Relaxed point defects in ZnGaAsS (R3m)

Each is one defect in a periodic cell, named by the atoms that it adds and removes. Nearby atoms may have rearranged, and its site needn't be the most stable one. Unless it was free, the lattice is the bulk crystal's, which may come from another functional.

One Zn vacancy (As16Ga16S16Zn15), relaxed in r2SCAN:
63
Lattice="7.8437 -4.5285 -6.3875 0 9.0571 -6.3875 15.6874 9.0571 -6.3875" pbc="T T T"
Ga 21.558 12.446 -16.125
As 19.612 11.323 -15.184
Zn 15.689 4.539 -12.754
Zn 13.719 7.921 -12.758
Zn 17.658 7.922 -12.759
Zn 11.776 11.317 -12.754
Zn 15.69 11.331 -12.759
S 11.761 6.79 -11.995
S 15.689 6.803 -11.979
S 19.616 6.79 -11.994
S 13.736 10.186 -11.979
S 17.643 10.186 -11.977
S 15.689 13.593 -11.994
Ga 9.822 3.389 -9.739
Ga 13.726 3.407 -9.655
Ga 17.652 3.408 -9.656
Ga 7.846 6.811 -9.739
Ga 11.769 6.795 -9.661
Ga 19.611 6.795 -9.659
Ga 9.814 10.184 -9.655
Ga 11.777 13.584 -9.656
Ga 15.69 13.586 -9.659
Ga 15.69 6.908 -9.63
Ga 13.827 10.134 -9.63
Ga 17.55 10.132 -9.626
As 7.846 2.282 -8.832
As 11.766 2.266 -8.796
As 15.69 2.269 -8.807
As 5.899 5.654 -8.832
As 9.793 5.654 -8.832
As 13.743 5.674 -8.808
As 17.636 5.674 -8.808
As 7.845 9.057 -8.796
As 11.785 9.064 -8.808
As 13.732 12.437 -8.808
As 9.809 12.453 -8.807
As 15.687 9.057 -8.53
Zn 5.944 -1.145 -6.361
Zn 9.745 -1.143 -6.361
Zn 3.914 2.26 -6.368
Zn 7.845 2.265 -6.402
Zn 1.981 5.72 -6.361
Zn 5.884 5.662 -6.402
Zn 9.806 5.662 -6.402
Zn 13.709 5.72 -6.36
Zn 3.883 9.011 -6.361
Zn 11.808 9.013 -6.36
S 7.845 -2.233 -5.614
S 5.881 1.148 -5.6
S 9.81 1.149 -5.599
S 3.935 4.519 -5.6
S 7.845 4.529 -5.6
S 11.755 4.518 -5.6
S 1.989 7.911 -5.614
S 5.9 7.921 -5.599
S 9.791 7.921 -5.6
S 13.701 7.91 -5.614
Ga 5.876 1.127 -3.268
Ga 3.914 4.526 -3.268
Ga 7.846 4.53 -3.265
As 3.906 0.007 -2.42
As 1.959 3.379 -2.42
As 5.882 3.396 -2.419

Li in place of one Zn atom (As12Ga12LiS12Zn11, charge +1), loosely relaxed in r2SCAN:
48
Lattice="-7.8437 2.2643 -6.3875 -1.9609 -7.925 -6.3875 -9.8046 1.1321 6.3875" pbc="T T T"
Ga -9.811 -3.339 -9.654
As -11.702 -4.542 -8.801
As -7.84 -4.482 -8.836
Zn -15.733 -4.525 -6.498
Zn -11.799 -4.552 -6.356
Zn -7.841 -4.509 -6.366
Zn -13.734 -1.174 -6.399
Zn -9.868 -1.138 -6.356
Li -2.389 -7.665 -5.993
S -9.808 -5.672 -5.568
S -5.876 -5.641 -5.631
S -15.706 -2.312 -5.638
S -11.798 -2.299 -5.582
S -7.877 -2.245 -5.618
S -13.718 -5.681 -5.455
S -9.989 1.058 -5.549
Ga -5.773 -5.664 -3.296
Ga -15.624 -2.395 -3.317
Ga -7.808 -2.305 -3.275
Ga -3.925 -2.277 -3.27
Ga -13.687 1.07 -3.29
Ga -9.612 -5.672 -3.221
Ga -11.716 -2.276 -3.246
Ga -9.842 1.132 -3.247
Ga -13.646 -5.666 -3.034
Ga -5.867 1.136 -2.906
As -7.668 -6.854 -2.5
As -15.6 -0.144 -2.511
As -7.865 -0.037 -2.462
As -13.656 -3.385 -2.365
As -9.761 -3.409 -2.42
As -5.856 -3.419 -2.441
As -1.958 -3.368 -2.398
As -11.747 -0.028 -2.381
As -3.872 -0.048 -2.377
Zn -15.815 0.094 -0.126
Zn -9.809 -3.343 0.017
Zn -11.804 0.04 0.048
Zn -7.856 0.014 0.006
S -16.084 2.507 -0.036
Zn -13.759 -3.233 0.053
Zn -3.998 -0.023 0.071
S -11.804 -4.287 0.819
S -5.947 -1.17 0.764
S -9.81 -1.071 0.817
S -13.838 -0.975 0.796
Ga -9.727 -1.306 3.138
As -9.452 0.913 4.128

Li in place of one Zn atom (As24Ga24LiS24Zn23, charge -1), relaxed in r2SCAN:
96
Lattice="11.7655 6.7928 0 11.7655 -6.7928 0 -3.9218 4.5285 -12.775" pbc="T T T"
Zn 5.913 1.145 -12.766
Zn 9.784 1.142 -12.769
Zn -0.006 4.503 -12.765
Zn 15.694 4.505 -12.762
Zn 5.869 7.942 -12.768
Zn 9.83 7.947 -12.767
Li 7.832 -2.257 -12.595
S 3.931 0.001 -11.987
S 11.761 -0.002 -11.986
S 7.847 0.085 -11.963
S -1.891 3.359 -11.964
S 1.98 3.391 -11.981
S 5.879 3.42 -11.982
S 9.809 3.418 -11.982
S 13.711 3.389 -11.982
S 17.578 3.356 -11.966
S 3.909 6.785 -11.981
S 7.848 6.801 -11.987
S 11.784 6.782 -11.982
Ga 7.845 0.031 -9.659
Ga -1.935 3.385 -9.662
Ga 17.623 3.383 -9.661
Ga 3.935 -0.004 -9.642
Ga 11.756 -0.005 -9.642
Ga 1.965 3.393 -9.635
Ga 5.886 3.402 -9.636
Ga 9.806 3.404 -9.636
Ga 13.724 3.397 -9.635
Ga 3.92 6.792 -9.634
Ga 7.846 6.81 -9.641
Ga 11.77 6.793 -9.636
As 5.899 -1.139 -8.835
As 9.798 -1.139 -8.834
As 0.018 2.257 -8.801
As 3.931 2.261 -8.823
As 7.85 2.282 -8.799
As 11.768 2.259 -8.824
As 15.678 2.257 -8.801
As 1.961 5.66 -8.823
As 5.893 5.665 -8.82
As 9.807 5.666 -8.821
As 13.737 5.663 -8.822
As 7.848 9.073 -8.836
Zn 5.882 -1.128 -6.407
Zn 9.803 -1.134 -6.407
Zn 13.723 -1.136 -6.393
Zn 0.007 2.259 -6.379
Zn 3.927 2.266 -6.395
Zn 7.851 2.277 -6.378
Zn 11.763 2.263 -6.395
Zn 15.681 2.264 -6.38
Zn 19.611 2.271 -6.41
Zn 5.888 5.669 -6.39
Zn 9.811 5.671 -6.391
Zn 13.727 5.662 -6.392
S 7.839 -2.26 -5.599
S 11.762 -2.264 -5.591
S 1.975 1.134 -5.604
S 5.889 1.136 -5.596
S 9.806 1.128 -5.594
S 13.72 1.127 -5.593
S 17.649 1.141 -5.594
S 3.926 4.532 -5.6
S 7.847 4.54 -5.589
S 11.767 4.522 -5.611
S 15.69 4.529 -5.591
S 9.797 7.935 -5.606
Ga 7.856 -2.267 -3.247
Ga 11.766 -2.269 -3.236
Ga 15.682 -2.268 -3.245
Ga 1.917 1.106 -3.246
Ga 5.874 1.13 -3.243
Ga 9.807 1.143 -3.242
Ga 13.726 1.143 -3.241
Ga 17.66 1.13 -3.241
Ga 21.621 1.105 -3.246
Ga 7.854 4.539 -3.233
Ga 15.682 4.535 -3.235
Ga 11.766 4.586 -3.25
As 9.81 -3.41 -2.431
As 13.733 -3.408 -2.433
As 3.917 0.007 -2.428
As 7.848 0.001 -2.432
As 11.771 0 -2.43
As 15.693 -0.001 -2.433
As 19.625 0.011 -2.426
As 5.891 3.399 -2.435
As 9.822 3.402 -2.432
As 13.719 3.403 -2.432
As 17.655 3.399 -2.434
As 11.774 6.792 -2.353
Zn 5.897 -3.399 -0.001
Zn 7.842 0.004 -0.001
Zn 11.767 0.013 0.001
Zn 15.689 0.002 -0.001
Zn 5.874 3.391 -0.002

C in place of one As atom (As11CGa12S12Zn12, charge +1), loosely relaxed in r2SCAN:
48
Lattice="-7.8437 2.2643 -6.3875 -1.9609 -7.925 -6.3875 -9.8046 1.1321 6.3875" pbc="T T T"
C -7.838 -4.772 -9.913
Ga -9.543 -3.614 -9.781
As -11.609 -4.574 -8.833
Zn -5.889 -1.69 -6.594
Zn -11.773 -4.517 -6.401
Zn -15.625 -4.364 -6.367
Zn -9.83 -1.143 -6.437
Zn -7.86 -4.614 -5.744
S -15.637 -2.103 -5.732
S -9.834 -5.708 -5.554
S -5.866 -5.704 -5.572
S -13.724 -5.627 -5.57
S -11.761 -2.269 -5.607
S -7.87 -2.321 -5.571
S -9.743 1.099 -5.576
S -17.656 -4.685 -5.093
Ga -15.963 -2.502 -3.463
Ga -11.866 -2.293 -3.264
Ga -5.806 -5.756 -3.171
Ga -13.706 -5.681 -3.206
Ga -9.782 -5.68 -3.159
Ga -3.914 -2.36 -3.237
Ga -7.83 -2.256 -3.168
Ga -13.762 1.019 -3.22
Ga -9.808 1.094 -3.232
Ga -5.846 1.26 -2.834
As -1.925 -3.561 -2.465
As -13.891 -3.394 -2.487
As -9.854 -3.374 -2.458
As -15.774 -0.19 -2.538
As -7.833 -6.888 -2.392
As -5.883 -3.452 -2.435
As -3.886 -0.067 -2.391
As -11.766 -0.043 -2.417
As -7.831 0.015 -2.361
Zn -13.788 -3.32 -0.062
Zn -11.821 -6.615 0.028
Zn -9.835 -3.325 -0.043
Zn -5.804 -3.332 -0.015
Zn -3.866 -0.076 0.032
Zn -11.74 0.058 0.001
Zn -7.849 -0.067 0.062
S -11.859 -4.37 0.697
S -13.712 -1.099 0.798
S -9.828 -1.103 0.831
S -5.855 -1.122 0.822
Ga -9.848 -1.155 3.185
As -9.78 1.1 4.01

C in place of one As atom (As11CGa12S12Zn12, atomic moments summing to 0.6 μB), loosely relaxed in r2SCAN:
48
Lattice="-7.8437 2.2643 -6.3875 -1.9609 -7.925 -6.3875 -9.8046 1.1321 6.3875" pbc="T T T"
C -7.839 -4.727 -9.994
Ga -9.556 -3.572 -9.809
As -11.594 -4.572 -8.813
Ga -7.827 -6.286 -8.682
Zn -5.943 -1.759 -6.597
Zn -11.763 -4.558 -6.372
Zn -4.02 -4.474 -6.43
Zn -9.777 -1.207 -6.43
Zn -7.863 -4.922 -6.331
Zn -15.672 -4.364 -6.345
S -15.619 -2.081 -5.758
S -7.891 -2.527 -5.653
S -13.747 -5.628 -5.556
S -11.762 -2.28 -5.606
S -9.692 1.041 -5.555
S -9.88 -5.771 -5.514
S -5.816 -5.761 -5.512
S -17.656 -4.693 -5.05
Ga -15.963 -2.46 -3.493
Ga -11.867 -2.285 -3.261
Ga -7.807 -2.259 -3.255
Ga -5.795 -5.751 -3.157
Ga -13.73 -5.68 -3.176
Ga -9.767 -5.668 -3.168
Ga -3.938 -2.274 -3.215
Ga -13.753 1.035 -3.223
Ga -9.762 1.081 -3.202
As -1.945 -3.523 -2.47
As -13.904 -3.373 -2.482
As -9.84 -3.351 -2.474
As -15.775 -0.169 -2.534
As -7.828 -6.878 -2.374
As -5.876 -3.44 -2.442
As -11.758 -0.031 -2.413
As -7.761 0.031 -2.388
As -3.944 0.02 -2.365
Zn -9.834 -3.324 -0.057
Zn -5.781 -3.299 -0.023
Zn -7.899 -0.1 0.027
Zn -3.78 -0.1 0.04
Zn -11.77 0.057 0.009
Zn -11.784 -6.634 0.055
S -11.866 -4.362 0.666
S -13.742 -1.098 0.805
S -9.862 -1.12 0.845
S -5.847 -1.104 0.827
Ga -9.854 -1.126 3.201
As -9.779 1.129 4.03

C in place of one As atom (As23CGa24S24Zn24, charge -1), relaxed in r2SCAN:
96
Lattice="11.7655 6.7928 0 11.7655 -6.7928 0 -3.9218 4.5285 -12.775" pbc="T T T"
Zn 1.991 1.147 -12.758
Zn 5.862 1.149 -12.759
Zn 3.916 4.503 -12.774
Zn 5.88 7.93 -12.757
Zn 9.811 7.912 -12.763
Zn 0.054 4.501 -12.743
Zn 7.798 4.496 -12.731
Zn 15.694 4.59 -12.733
S 7.844 0.009 -11.973
S 11.783 -0.007 -11.982
S -1.943 3.388 -11.979
S 9.795 3.386 -11.98
S 13.733 3.413 -11.977
S 17.659 3.417 -11.985
S 3.923 6.789 -11.974
S 7.837 6.782 -11.972
S 11.774 6.787 -11.972
S 3.925 0.048 -11.904
S 2.003 3.372 -11.908
S 5.84 3.378 -11.913
Ga 7.842 0.006 -9.607
Ga 11.81 -0.039 -9.625
Ga -1.905 3.377 -9.621
Ga 9.755 3.374 -9.623
Ga 13.741 3.451 -9.621
Ga 17.638 3.456 -9.627
Ga 3.923 6.785 -9.608
Ga 7.802 6.754 -9.615
Ga 11.769 6.791 -9.606
Ga 3.922 0.356 -9.494
Ga 2.27 3.219 -9.495
Ga 5.572 3.217 -9.493
C 3.926 2.263 -8.886
As 5.833 -1.055 -8.832
As 9.819 -1.139 -8.821
As 0.098 2.269 -8.826
As 7.758 2.277 -8.828
As 11.774 2.262 -8.826
As 15.695 2.272 -8.819
As 2.005 5.574 -8.828
As 5.85 5.572 -8.827
As 9.799 5.648 -8.817
As 13.786 5.734 -8.827
As 7.845 9.056 -8.828
Zn 3.918 2.268 -6.843
Zn 5.895 -1.104 -6.409
Zn 9.813 -1.127 -6.392
Zn 13.752 -1.131 -6.405
Zn 7.834 2.249 -6.402
Zn 0.021 2.253 -6.402
Zn 11.769 2.271 -6.396
Zn 15.69 2.27 -6.389
Zn 19.612 2.271 -6.398
Zn 5.865 5.664 -6.405
Zn 9.8 5.663 -6.391
Zn 13.73 5.681 -6.407
S 3.926 4.484 -5.653
S 7.844 -2.259 -5.595
S 11.772 -2.26 -5.594
S 9.804 1.141 -5.59
S 13.723 1.131 -5.586
S 17.654 1.129 -5.592
S 2.011 1.154 -5.644
S 5.844 1.16 -5.645
S 7.843 4.533 -5.589
S 11.774 4.537 -5.599
S 15.696 4.534 -5.593
S 9.81 7.933 -5.594
Ga 15.691 -2.286 -3.307
Ga 1.994 1.138 -3.294
Ga 5.871 1.148 -3.297
Ga 7.847 -2.259 -3.245
Ga 11.771 -2.264 -3.248
Ga 9.807 1.138 -3.236
Ga 13.726 1.13 -3.233
Ga 17.652 1.129 -3.238
Ga 21.579 1.136 -3.243
Ga 7.848 4.536 -3.241
Ga 11.771 4.534 -3.247
Ga 15.694 4.534 -3.248
As 9.814 -3.394 -2.422
As 13.743 -3.401 -2.439
As 3.941 0.002 -2.417
As 7.836 0.013 -2.445
As 11.763 -0.004 -2.405
As 15.691 -0.025 -2.445
As 19.624 0.007 -2.406
As 5.886 3.4 -2.437
As 9.815 3.406 -2.416
As 13.735 3.398 -2.423
As 17.654 3.393 -2.423
As 11.795 6.803 -2.446
Zn 13.731 -3.409 -0.004
Zn 17.66 -3.387 -0.002
Zn 0.024 0.017 -0.005
Zn 15.682 -0.002 -0.005

Cu in place of one Zn atom (As24CuGa24S24Zn23, charge -1), relaxed in r2SCAN:
96
Lattice="11.7655 6.7928 0 11.7655 -6.7928 0 -3.9218 4.5285 -12.775" pbc="T T T"
Zn 5.922 1.112 -12.77
Zn 9.767 1.113 -12.768
Zn -0.036 4.504 -12.767
Zn 15.727 4.503 -12.766
Zn 5.879 7.969 -12.77
Zn 9.805 7.969 -12.769
Cu 7.849 -2.262 -12.703
S 3.926 -0.003 -11.988
S 7.845 -0.024 -11.989
S 11.76 -0.005 -11.988
S -1.981 3.407 -11.988
S 1.964 3.396 -11.986
S 5.882 3.399 -11.988
S 9.804 3.402 -11.988
S 13.724 3.395 -11.988
S 17.671 3.406 -11.988
S 3.916 6.794 -11.987
S 7.842 6.798 -11.99
S 11.768 6.794 -11.987
Ga 7.843 0.008 -9.676
Ga -1.958 3.397 -9.675
Ga 17.644 3.397 -9.675
Ga 3.928 -0.002 -9.643
Ga 11.757 -0.005 -9.644
Ga 1.961 3.395 -9.64
Ga 5.885 3.401 -9.642
Ga 9.803 3.401 -9.642
Ga 13.724 3.395 -9.642
Ga 3.918 6.796 -9.642
Ga 7.843 6.804 -9.647
Ga 11.767 6.797 -9.641
As 5.893 -1.135 -8.831
As 9.8 -1.136 -8.83
As 0.004 2.265 -8.823
As 3.928 2.264 -8.825
As 7.848 2.267 -8.822
As 11.767 2.26 -8.825
As 15.689 2.264 -8.822
As 1.963 5.66 -8.824
As 5.886 5.664 -8.825
As 9.806 5.663 -8.827
As 13.731 5.66 -8.828
As 7.846 9.065 -8.833
Zn 5.88 -1.13 -6.405
Zn 9.801 -1.133 -6.404
Zn 13.722 -1.132 -6.397
Zn -0.001 2.262 -6.398
Zn 3.919 2.263 -6.397
Zn 7.846 2.27 -6.398
Zn 11.763 2.269 -6.398
Zn 15.684 2.269 -6.398
Zn 19.61 2.269 -6.407
Zn 5.884 5.668 -6.396
Zn 9.808 5.67 -6.398
Zn 13.723 5.665 -6.399
S 7.839 -2.262 -5.593
S 11.761 -2.264 -5.593
S 1.961 1.133 -5.601
S 5.885 1.134 -5.597
S 9.804 1.13 -5.596
S 13.723 1.132 -5.598
S 17.647 1.14 -5.593
S 3.922 4.53 -5.601
S 7.844 4.533 -5.596
S 11.764 4.529 -5.604
S 15.686 4.53 -5.594
S 9.8 7.931 -5.599
Ga 7.849 -2.266 -3.24
Ga 11.764 -2.272 -3.237
Ga 15.68 -2.271 -3.245
Ga 1.916 1.105 -3.235
Ga 5.873 1.13 -3.243
Ga 9.805 1.14 -3.243
Ga 13.726 1.137 -3.243
Ga 17.653 1.129 -3.239
Ga 21.616 1.104 -3.235
Ga 7.851 4.535 -3.238
Ga 15.676 4.532 -3.237
Ga 11.763 4.58 -3.237
As 9.807 -3.409 -2.432
As 13.73 -3.408 -2.431
As 3.917 0.003 -2.428
As 7.845 0.002 -2.432
As 11.769 -0.003 -2.434
As 15.69 -0.005 -2.432
As 19.62 0.005 -2.428
As 5.888 3.397 -2.435
As 9.816 3.398 -2.432
As 13.718 3.397 -2.432
As 17.648 3.398 -2.435
As 11.771 6.789 -2.322
Zn 5.89 -3.397 -0.005
Zn 7.844 0.004 -0.003
Zn 11.766 0.009 -0.005
Zn 15.688 0.003 -0.003
Zn 5.873 3.393 -0.005

Na in place of one Ga atom (As12Ga11NaS12Zn12, charge -2), loosely relaxed in r2SCAN:
48
Lattice="-7.8437 2.2643 -6.3875 -1.9609 -7.925 -6.3875 -9.8046 1.1321 6.3875" pbc="T T T"
Ga -9.81 -3.422 -9.631
As -11.809 -4.515 -8.876
As -7.773 -4.491 -8.913
Zn -11.794 -4.498 -6.456
Zn -7.783 -4.497 -6.499
Zn -15.611 -4.529 -6.389
Zn -3.913 -4.526 -6.361
Zn -9.809 -1.16 -6.359
Zn -13.674 -1.106 -6.362
Zn -5.873 -1.129 -6.361
Zn -7.891 2.233 -6.332
S -9.777 -5.649 -6.231
S -5.899 -5.643 -5.6
S -7.833 -2.292 -5.601
S -15.63 -2.233 -5.591
S -13.693 -5.661 -5.522
S -11.749 -2.285 -5.539
S -9.852 1.101 -5.541
Na -9.954 -5.754 -3.803
Ga -15.609 -2.221 -3.268
Ga -5.943 -5.679 -3.221
Ga -7.886 -2.316 -3.221
Ga -3.924 -2.269 -3.203
Ga -9.84 1.107 -3.185
Ga -5.906 1.136 -3.243
Ga -13.722 -5.716 -3.13
Ga -11.66 -2.31 -3.128
Ga -13.711 1.24 -3.128
As -7.85 -0.052 -2.49
As -7.915 -6.688 -2.384
As -9.747 -3.519 -2.383
As -13.701 -3.404 -2.399
As -5.872 -3.395 -2.412
As -1.981 -3.44 -2.4
As -15.679 0.022 -2.399
As -11.792 -0.019 -2.385
As -3.968 -0.001 -2.4
Zn -7.827 -0.046 -0.07
Zn -9.767 -3.334 -0.001
Zn -11.726 0.02 0.034
Zn -3.944 0.004 0.03
S -11.756 -4.523 0.81
S -13.709 -1.125 0.831
S -5.888 -1.113 0.849
S -15.674 2.267 0.81
S -9.786 -1.108 0.864
Ga -9.847 -1.104 3.256
As -9.842 1.108 4.081

Na in place of one Ga atom (As12Ga11NaS12Zn12), loosely relaxed in r2SCAN:
48
Lattice="-7.8437 2.2643 -6.3875 -1.9609 -7.925 -6.3875 -9.8046 1.1321 6.3875" pbc="T T T"
Ga -9.813 -3.373 -9.622
As -11.843 -4.53 -8.965
As -7.862 -4.523 -8.781
Zn -12.439 -4.1 -6.763
Zn -7.651 -4.573 -6.369
Zn -13.656 -1.224 -6.397
Zn -9.713 -1.192 -6.364
Zn -5.835 -1.191 -6.363
Zn -15.771 -4.522 -5.761
S -5.676 -5.688 -5.741
S -13.768 -5.632 -5.558
S -15.672 -2.257 -5.546
S -11.699 -2.289 -5.525
S -7.779 -2.316 -5.535
S -9.766 1.061 -5.54
S -9.072 -6.078 -5.225
Na -11.205 -4.875 -4.384
Ga -5.995 -5.689 -3.457
Ga -13.739 1.26 -3.276
Ga -3.916 -2.317 -3.205
Ga -9.799 1.066 -3.186
Ga -5.916 1.13 -3.172
As -8.282 -6.466 -3.068
Ga -7.872 -2.307 -3.143
Ga -15.664 -2.225 -3.148
Ga -13.711 -5.768 -2.972
Ga -11.658 -2.233 -3.032
As -9.745 -3.584 -2.421
As -5.865 -3.481 -2.439
As -13.692 -3.402 -2.414
As -1.944 -3.41 -2.388
As -3.977 -0.051 -2.398
As -15.662 0.045 -2.395
As -7.837 -0.022 -2.351
As -11.811 0.077 -2.387
Zn -13.562 -3.364 -0.004
Zn -9.79 -3.334 -0.037
Zn -3.862 -0.084 0.021
Zn -11.71 -0.013 0.022
Zn -0.054 0.006 -0.027
Zn -7.699 -0.151 0.065
S -11.686 -4.536 0.828
S -5.772 -1.306 0.773
S -13.665 -1.133 0.834
S -15.731 2.228 0.844
S -9.764 -1.107 0.852
Ga -9.818 -1.079 3.234
As -9.652 1.175 3.981

Na in place of one Ga atom (As12Ga11NaS12Zn12, charge +2), loosely relaxed in r2SCAN:
48
Lattice="-7.8437 2.2643 -6.3875 -1.9609 -7.925 -6.3875 -9.8046 1.1321 6.3875" pbc="T T T"
Ga -9.793 -3.425 -9.705
As -7.879 -4.666 -8.897
As -11.895 -4.467 -8.87
Zn -7.91 -4.653 -6.489
Zn -11.77 -4.55 -6.458
Zn -15.73 -4.61 -6.418
Zn -3.914 -4.576 -6.378
Zn -13.745 -1.118 -6.334
Zn -9.832 -1.144 -6.321
Zn -7.826 2.218 -6.289
S -9.854 -5.674 -5.802
S -5.93 -5.692 -5.658
S -7.832 -2.355 -5.735
S -13.729 -5.652 -5.594
S -15.686 -2.312 -5.637
S -11.776 -2.255 -5.558
S -9.805 1.114 -5.574
Na -10.218 -4.735 -3.46
Ga -7.616 -2.432 -3.493
Ga -13.542 -5.719 -3.268
Ga -6.078 -5.692 -3.34
Ga -15.612 -2.414 -3.319
Ga -3.836 -2.367 -3.29
Ga -5.717 1.011 -3.312
Ga -13.888 1.292 -3.265
Ga -11.82 -1.969 -3.237
Ga -9.875 1.189 -3.24
As -15.658 -0.167 -2.451
As -8.296 -6.665 -2.425
As -13.602 -3.451 -2.42
As -5.813 -3.469 -2.402
As -1.939 -3.467 -2.364
As -3.808 -0.125 -2.403
As -11.934 0.243 -2.384
As -8.128 -0.251 -2.339
As -9.618 -2.41 -2.195
Zn -15.643 -0.108 -0.046
Zn -11.778 0.017 0.044
Zn -3.934 -0.043 0.03
Zn -9.734 -3.298 0.131
Zn -7.899 0.015 0.088
S -11.713 -4.531 0.738
S -13.703 -1.201 0.787
S -5.922 -1.119 0.779
S -15.704 2.116 0.802
S -9.851 -1.08 0.927
Ga -9.736 -1.235 3.212
As -9.623 0.973 4.075

Na in place of one Ga atom (As12Ga11NaS12Zn12, charge -1, atomic moments summing to 0.6 μB), loosely relaxed in r2SCAN:
48
Lattice="-7.8437 2.2643 -6.3875 -1.9609 -7.925 -6.3875 -9.8046 1.1321 6.3875" pbc="T T T"
Zn -9.822 -5.658 -12.59
Ga -9.827 -3.392 -9.624
As -11.856 -4.473 -8.883
As -7.803 -4.489 -8.91
Zn -11.771 -4.455 -6.475
Zn -7.8 -4.489 -6.495
Zn -15.632 -4.503 -6.433
Zn -3.928 -4.518 -6.363
Zn -13.678 -1.093 -6.368
Zn -5.887 -1.124 -6.363
Zn -9.804 -1.13 -6.345
S -9.78 -5.636 -6.194
S -13.689 -5.632 -5.556
S -5.909 -5.629 -5.615
S -11.747 -2.251 -5.551
S -7.84 -2.282 -5.613
S -15.64 -2.222 -5.612
S -9.839 1.126 -5.525
Na -10.217 -5.841 -3.796
Ga -6.008 -5.659 -3.25
Ga -15.647 -2.23 -3.294
Ga -13.762 -5.608 -3.203
Ga -7.913 -2.342 -3.248
Ga -3.934 -2.259 -3.23
Ga -9.816 1.139 -3.163
Ga -5.899 1.136 -3.236
Ga -13.694 1.25 -3.154
Ga -11.661 -2.267 -3.15
As -7.848 -0.078 -2.495
As -8.021 -6.672 -2.43
As -9.798 -3.564 -2.414
As -5.892 -3.387 -2.419
As -1.985 -3.395 -2.394
As -13.71 -3.349 -2.404
As -15.648 0.006 -2.405
As -11.781 0.011 -2.384
As -3.943 -0.001 -2.395
Zn -7.794 -0.023 -0.085
Zn -9.767 -3.33 -0.032
Zn -11.738 0.032 0.032
Zn -3.933 0.018 0.042
S -11.759 -4.492 0.812
S -13.715 -1.113 0.819
S -9.774 -1.089 0.837
S -5.875 -1.105 0.834
S -15.663 2.271 0.812
Ga -9.787 -1.173 3.187
As -10.063 0.992 4.19

Na in place of one Ga atom (As12Ga11NaS12Zn12, charge +1, atomic moments summing to 0.6 μB), loosely relaxed in r2SCAN:
48
Lattice="-7.8437 2.2643 -6.3875 -1.9609 -7.925 -6.3875 -9.8046 1.1321 6.3875" pbc="T T T"
Ga -9.793 -3.414 -9.683
As -7.861 -4.645 -8.902
As -11.814 -4.51 -8.872
Zn -7.872 -4.669 -6.49
Zn -15.688 -4.581 -6.468
Zn -11.759 -4.57 -6.458
Zn -3.912 -4.563 -6.373
Zn -9.83 -1.155 -6.339
Zn -13.737 -1.118 -6.349
Zn -7.868 2.234 -6.318
S -9.829 -5.689 -5.822
S -7.821 -2.366 -5.726
S -5.897 -5.694 -5.63
S -13.737 -5.65 -5.591
S -15.683 -2.291 -5.628
S -11.772 -2.277 -5.565
S -9.824 1.099 -5.569
Ga -7.597 -2.485 -3.48
Na -10.157 -4.856 -3.432
Ga -6.013 -5.756 -3.282
Ga -13.663 -5.7 -3.254
Ga -15.632 -2.348 -3.305
Ga -3.847 -2.348 -3.272
Ga -5.788 1.027 -3.333
Ga -11.812 -2.02 -3.242
Ga -9.884 1.147 -3.231
Ga -13.865 1.297 -3.237
As -8.146 -6.639 -2.462
As -15.685 -0.094 -2.456
As -5.775 -3.499 -2.407
As -1.941 -3.454 -2.374
As -13.643 -3.43 -2.419
As -8.116 -0.292 -2.351
As -3.895 -0.098 -2.409
As -11.923 0.192 -2.389
As -9.617 -2.471 -2.207
Zn -15.646 -0.081 -0.054
Zn -11.771 0.019 0.038
Zn -3.942 -0.035 0.03
Zn -9.739 -3.289 0.14
Zn -7.885 -0.005 0.081
S -11.713 -4.513 0.751
S -13.709 -1.18 0.792
S -5.912 -1.131 0.792
S -15.711 2.157 0.77
S -9.845 -1.067 0.928
Ga -9.786 -1.161 3.24
As -9.787 1.062 4.063

Ni in place of one Ga atom (As12Ga11NiS12Zn12, charge -1, atomic moments summing to 1.6 μB), loosely relaxed in r2SCAN:
48
Lattice="-7.8437 2.2643 -6.3875 -1.9609 -7.925 -6.3875 -9.8046 1.1321 6.3875" pbc="T T T"
Ga -9.822 -3.388 -9.628
As -7.847 -4.536 -8.851
As -11.801 -4.514 -8.827
Zn -15.687 -4.522 -6.42
Zn -11.759 -4.529 -6.396
Zn -7.854 -4.537 -6.426
Zn -3.929 -4.524 -6.38
Zn -13.706 -1.139 -6.363
Zn -9.8 -1.142 -6.365
Zn -5.885 -1.134 -6.382
S -9.803 -5.678 -5.726
S -5.901 -5.659 -5.59
S -13.729 -5.649 -5.583
S -15.676 -2.259 -5.574
S -11.75 -2.275 -5.569
S -7.843 -2.288 -5.586
S -9.795 1.131 -5.585
Ni -9.832 -5.661 -3.505
Ga -13.672 -5.687 -3.214
Ga -5.957 -5.676 -3.226
Ga -15.674 -2.264 -3.239
Ga -11.709 -2.292 -3.189
Ga -7.885 -2.333 -3.223
Ga -3.916 -2.265 -3.234
Ga -9.796 1.133 -3.221
Ga -5.883 1.106 -3.247
Ga -13.723 1.194 -3.198
As -7.999 -6.698 -2.447
As -9.798 -3.57 -2.432
As -13.718 -3.402 -2.421
As -5.87 -3.399 -2.415
As -1.947 -3.383 -2.414
As -15.683 0.001 -2.423
As -11.762 0.004 -2.415
As -7.845 -0.049 -2.446
As -3.905 -0.002 -2.414
Zn -11.764 -6.783 -0.028
Zn -9.797 -3.392 -0.022
Zn -11.733 0.017 0.013
Zn -7.832 -0.011 -0.019
Zn -3.922 -0.007 0.022
S -11.775 -4.519 0.804
S -13.717 -1.125 0.802
S -9.792 -1.136 0.807
S -5.877 -1.139 0.81
S -15.689 2.255 0.799
Ga -9.791 -1.073 3.176
As -9.676 1.206 3.946
